Relaxed surfaces of RbNdMo2O8 (Pbcn)

Miller indices refer to the conventional cell with roughly a = 5.2 Å, b = 18.7 Å, c = 8.2 Å. A slab's termination, or an adsorbate's site, needn't be the most stable one. Unless it was free, the lattice is the bulk crystal's, which may come from another functional.

A (010) slab (8 Mo, 4 Nd, 32 O and 4 Rb atoms), relaxed in r2SCAN+rVV10:
48
Lattice="5.1663 0 0 0 8.2143 0 0 0 33.8545" pbc="T T F"
Rb 2.583 6.161 8.134
O 4.664 4.365 8.713
O 0.503 7.956 8.713
Mo 0.098 4.234 10.323
Mo 5.068 8.088 10.323
O 4.028 1.292 10.376
O 1.139 2.815 10.376
O 1.223 5.611 10.532
O 3.944 6.71 10.532
O 1.278 0.009 11.531
O 3.888 4.098 11.531
Nd 2.583 2.054 12.111
Nd 2.583 6.161 12.402
O 1.272 4.12 12.952
O 3.895 8.202 12.952
O 1.215 1.532 13.975
O 3.951 2.575 13.975
O 4.033 5.379 14.146
O 1.133 6.942 14.146
Mo 0.092 0.156 14.165
Mo 5.074 3.951 14.165
O 4.617 0.242 15.761
O 0.549 3.865 15.761
Rb 2.583 2.054 16.584
Rb 0 6.161 17.27
O 3.132 4.349 18.094
O 2.034 7.973 18.094
O 3.716 1.272 19.709
O 1.45 2.835 19.709
Mo 2.491 4.263 19.69
Mo 2.675 8.058 19.69
O 1.368 5.639 19.879
O 3.798 6.682 19.879
O 1.311 0.012 20.902
O 3.855 4.095 20.902
Nd 0 2.054 21.452
Nd 0 6.161 21.743
O 1.305 4.116 22.324
O 3.861 8.205 22.324
O 1.361 1.504 23.322
O 3.806 2.603 23.322
Mo 2.485 0.127 23.531
Mo 2.681 3.98 23.531
O 3.722 5.399 23.479
O 1.445 6.922 23.479
O 3.086 0.258 25.141
O 2.08 3.849 25.141
Rb 0 2.054 25.721

A (021) slab (16 Mo, 8 Nd, 64 O and 8 Rb atoms), relaxed in r2SCAN+rVV10 with the first 40 atoms held:
96
Lattice="5.1663 0 0 0 24.8104 0 0 0 28.2625" pbc="T T F"
O 1.133 10.276 11.925
O 1.45 22.681 11.925
O 3.14 0.061 12.017
O 4.61 12.466 12.017
Mo 0.097 5.659 12.434
Mo 2.486 18.064 12.434
Nd 2.583 8.446 12.487
Nd 0 20.851 12.487
Rb 0 1.884 12.803
Rb 2.583 14.29 12.803
Mo 0.097 11.217 13.004
Mo 2.486 23.622 13.004
O 1.22 6.708 13.347
O 1.363 19.113 13.347
O 4.61 4.526 13.552
O 3.14 16.931 13.552
O 3.902 10.182 13.674
O 3.848 22.587 13.674
O 3.946 7.378 14.105
O 3.803 19.783 14.105
O 1.22 11.994 14.157
O 1.363 24.399 14.157
O 1.265 9.189 14.588
O 1.318 21.595 14.588
O 2.027 2.44 14.71
O 0.556 14.845 14.71
O 3.803 0.258 14.915
O 3.946 12.664 14.915
Mo 5.069 8.154 15.259
Mo 2.68 20.56 15.259
Rb 2.583 5.082 15.459
Rb 0 17.487 15.459
Mo 2.68 1.307 15.828
Nd 2.583 10.926 15.776
Mo 5.069 13.712 15.828
Nd 0 23.331 15.776
O 0.556 6.905 16.245
O 2.027 19.31 16.245
O 4.034 9.096 16.338
O 3.716 21.501 16.338
O 4.442 2.016 7.846
O 3.307 14.421 7.846
O 1.18 4.154 8.445
O 1.403 16.559 8.445
O 0.503 9.467 8.555
O 2.08 21.872 8.555
O 4.138 7.089 8.737
O 3.612 19.494 8.737
Mo 0.046 2.908 9.1
Mo 2.537 15.313 9.1
Rb 4.927 12.254 9.194
Rb 2.823 24.66 9.194
Nd 2.571 5.533 9.661
Mo 5.038 8.319 9.653
Nd 0.012 17.938 9.661
Mo 2.712 20.724 9.653
O 0.862 1.728 10.101
O 3.916 3.746 10.053
O 1.722 14.133 10.101
O 3.833 16.151 10.053
O 1.29 7.507 10.515
O 1.294 19.913 10.515
O 3.943 9.227 10.715
O 3.806 21.632 10.715
O 1.128 4.712 11.359
O 1.455 17.118 11.359
O 3.9 6.471 11.519
O 3.849 18.876 11.519
O 1.317 0.495 16.744
O 1.266 12.9 16.744
O 3.711 2.254 16.903
O 4.038 14.659 16.903
O 1.223 10.144 17.547
O 1.36 22.549 17.547
O 3.877 11.864 17.748
O 3.873 24.269 17.748
O 1.333 3.22 18.209
O 3.445 5.238 18.162
O 1.25 15.625 18.209
O 4.305 17.643 18.162
Nd 5.155 1.433 18.602
Mo 0.129 11.052 18.61
Nd 2.595 13.839 18.602
Mo 2.454 23.457 18.61
Rb 0.24 7.117 19.068
Rb 2.344 19.522 19.068
Mo 2.63 4.058 19.162
Mo 5.12 16.463 19.162
O 1.029 12.282 19.526
O 1.554 24.688 19.526
O 4.663 9.904 19.708
O 3.086 22.31 19.708
O 3.763 2.812 19.818
O 3.986 15.217 19.818
O 1.859 4.95 20.416
O 0.724 17.356 20.416

A (021) slab (16 Mo, 8 Nd, 64 O and 8 Rb atoms), relaxed in r2SCAN+rVV10 with the first 36 atoms held:
96
Lattice="5.1663 0 0 0 24.8104 0 0 0 27.583" pbc="T T F"
O 3.803 0.258 11.498
O 3.946 12.664 11.498
Mo 5.069 8.154 11.841
Mo 2.68 20.56 11.841
Rb 2.583 5.082 12.042
Rb 0 17.487 12.042
Mo 2.68 1.307 12.411
Nd 2.583 10.926 12.358
Mo 5.069 13.712 12.411
Nd 0 23.331 12.358
O 0.556 6.905 12.828
O 2.027 19.31 12.828
O 4.034 9.096 12.92
O 3.716 21.501 12.92
O 1.318 0.515 13.355
O 1.265 12.92 13.355
O 3.716 2.262 13.478
O 4.034 14.667 13.478
O 1.133 10.143 14.105
O 1.45 22.548 14.105
O 3.902 11.891 14.228
O 3.848 24.296 14.228
O 1.45 3.31 14.663
O 1.133 15.715 14.663
O 3.14 5.5 14.755
O 4.61 17.905 14.755
Nd 0 1.48 15.225
Mo 0.097 11.098 15.172
Nd 2.583 13.885 15.225
Mo 2.486 23.503 15.172
Rb 0 7.324 15.541
Rb 2.583 19.729 15.541
Mo 2.486 4.251 15.742
Mo 0.097 16.656 15.742
O 1.22 12.147 16.085
O 1.363 24.552 16.085
O 0.612 4.81 7.657
O 1.972 17.215 7.657
O 3.885 6.944 8.021
O 3.864 19.349 8.021
O 0.939 10.093 8.455
O 1.644 22.499 8.455
O 3.164 0.034 8.56
O 4.585 12.439 8.56
Mo 5.007 5.775 8.839
Mo 2.742 18.18 8.839
Rb 0.021 2.025 9.218
Nd 2.529 8.418 9.158
Rb 2.562 14.43 9.218
Nd 0.054 20.823 9.158
Mo 0.058 11.187 9.538
Mo 2.525 23.592 9.538
O 1.153 6.716 9.72
O 1.43 19.122 9.72
O 4.247 4.619 9.903
O 3.502 17.024 9.903
O 3.845 10.182 10.238
O 3.904 22.587 10.238
O 1.244 11.933 10.648
O 1.339 24.338 10.648
O 3.894 7.386 10.748
O 3.855 19.791 10.748
O 1.274 9.178 11.182
O 1.309 21.583 11.182
O 1.996 2.419 11.29
O 0.587 14.824 11.29
O 4.58 9.986 16.293
O 3.17 22.391 16.293
O 3.857 3.227 16.401
O 3.892 15.632 16.401
O 1.311 5.019 16.835
O 1.272 17.424 16.835
O 3.828 0.472 16.935
O 3.922 12.877 16.935
O 1.262 2.224 17.345
O 1.321 14.629 17.345
O 1.664 7.786 17.68
O 0.919 20.192 17.68
O 3.737 5.689 17.863
O 4.013 18.094 17.863
Mo 2.642 1.218 18.045
Mo 5.108 13.623 18.045
Nd 5.112 3.987 18.425
Rb 2.604 10.38 18.365
Nd 2.637 16.392 18.425
Rb 5.146 22.785 18.365
Mo 2.424 6.63 18.744
Mo 0.159 19.035 18.744
O 0.581 12.371 19.023
O 2.002 24.776 19.023
O 3.523 2.312 19.128
O 4.227 14.717 19.128
O 1.302 5.462 19.562
O 1.281 17.867 19.562
O 3.195 7.595 19.926
O 4.555 20.001 19.926

A (010) slab (16 Mo, 8 Nd, 64 O and 8 Rb atoms), relaxed in r2SCAN+rVV10 with the first 50 atoms held:
96
Lattice="5.1663 0 0 0 8.2143 0 0 0 52.4463" pbc="T T F"
Rb 2.583 2.054 16.609
Rb 0 6.161 17.246
O 3.14 4.364 18.092
O 2.027 7.958 18.092
O 3.716 1.263 19.672
O 1.45 2.844 19.672
Mo 2.486 4.276 19.681
Mo 2.68 8.045 19.681
O 1.363 5.655 19.863
O 3.803 6.667 19.863
O 1.318 0.014 20.901
O 3.848 4.093 20.901
Nd 0 2.054 21.415
Nd 0 6.161 21.735
O 1.318 4.121 22.25
O 3.848 8.2 22.25
O 1.363 1.548 23.288
O 3.803 2.56 23.288
Mo 2.486 0.169 23.469
Mo 2.68 3.938 23.469
O 3.716 5.37 23.478
O 1.45 6.952 23.478
O 3.14 0.257 25.059
O 2.027 3.85 25.059
Rb 0 2.054 25.904
Rb 2.583 6.161 26.542
O 4.61 4.364 27.388
O 0.556 7.958 27.388
O 4.034 1.263 28.968
O 1.133 2.844 28.968
Mo 0.097 4.276 28.977
Mo 5.069 8.045 28.977
O 1.22 5.655 29.159
O 3.946 6.667 29.159
O 1.265 0.014 30.197
O 3.902 4.093 30.197
Nd 2.583 2.054 30.711
Nd 2.583 6.161 31.031
O 1.265 4.121 31.545
O 3.902 8.2 31.545
O 1.22 1.548 32.584
O 3.946 2.56 32.584
Mo 0.097 0.169 32.765
Mo 5.069 3.938 32.765
O 4.034 5.37 32.774
O 1.133 6.952 32.774
O 4.61 0.257 34.354
O 0.556 3.85 34.354
Rb 2.583 2.054 35.2
Rb 0 6.161 35.838
Rb 2.583 6.161 8.138
O 4.664 4.368 8.718
O 0.503 7.953 8.718
Mo 0.098 4.236 10.328
Mo 5.068 8.085 10.328
O 4.028 1.29 10.378
O 1.138 2.817 10.378
O 1.223 5.614 10.538
O 3.943 6.708 10.538
O 1.278 0.01 11.535
O 3.888 4.097 11.535
Nd 2.583 2.054 12.113
Nd 2.583 6.161 12.409
O 1.271 4.12 12.954
O 3.895 8.201 12.954
O 1.215 1.538 13.978
O 3.952 2.569 13.978
Mo 0.091 0.163 14.168
Mo 5.076 3.944 14.168
O 4.035 5.373 14.151
O 1.131 6.948 14.151
O 4.613 0.249 15.762
O 0.553 3.858 15.762
O 3.136 4.356 36.684
O 2.03 7.966 36.684
O 3.714 1.266 38.295
O 1.452 2.841 38.295
Mo 2.492 4.27 38.279
Mo 2.674 8.052 38.279
O 1.368 5.645 38.469
O 3.798 6.676 38.469
O 1.312 0.013 39.493
O 3.855 4.094 39.493
Nd 0 2.054 40.037
Nd 0 6.161 40.334
O 1.305 4.118 40.911
O 3.861 8.204 40.911
O 1.36 1.507 41.908
O 3.806 2.6 41.908
Mo 2.485 0.129 42.118
Mo 2.681 3.978 42.118
O 3.721 5.397 42.068
O 1.445 6.924 42.068
O 3.086 0.261 43.728
O 2.081 3.846 43.728
Rb 0 2.054 44.308
